Relaxed surfaces of Cs2LiVO4 (Cmc21)

Miller indices refer to the conventional cell with roughly a = 6.1 Å, b = 12.2 Å, c = 8.2 Å. A slab's termination, or an adsorbate's site, needn't be the most stable one. Unless it was free, the lattice is the bulk crystal's, which may come from another functional.

A (010) slab (8 Cs, 4 Li, 16 O and 4 V atoms), relaxed in r2SCAN:
32
Lattice="6.0289 0 0 0 8.1998 0 0 0 26.9007" pbc="T T F"
Cs 0 8.048 8.269
Cs 3.014 3.067 8.685
O 3.014 8.156 9.045
O 0 2.784 9.308
O 1.601 5.734 9.407
O 4.428 5.734 9.407
Li 0 4.75 9.756
V 3.014 6.619 9.805
Li 3.014 0.713 10.971
V 0 2.467 10.996
O 1.416 1.615 11.459
O 4.613 1.615 11.459
O 3.014 6.997 11.48
O 0 4.02 11.712
Cs 0 7.034 12.175
Cs 3.014 4.119 12.592
Cs 3.014 0.019 14.308
Cs 0 2.934 14.725
O 0 8.12 15.189
O 3.014 2.897 15.421
O 1.416 5.715 15.441
O 4.613 5.715 15.441
Li 3.014 4.813 15.93
V 0 6.567 15.904
Li 0 0.65 17.145
V 3.014 2.519 17.096
O 1.601 1.634 17.494
O 4.428 1.634 17.494
O 0 6.884 17.593
O 3.014 4.056 17.855
Cs 3.014 7.167 18.216
Cs 0 3.948 18.632
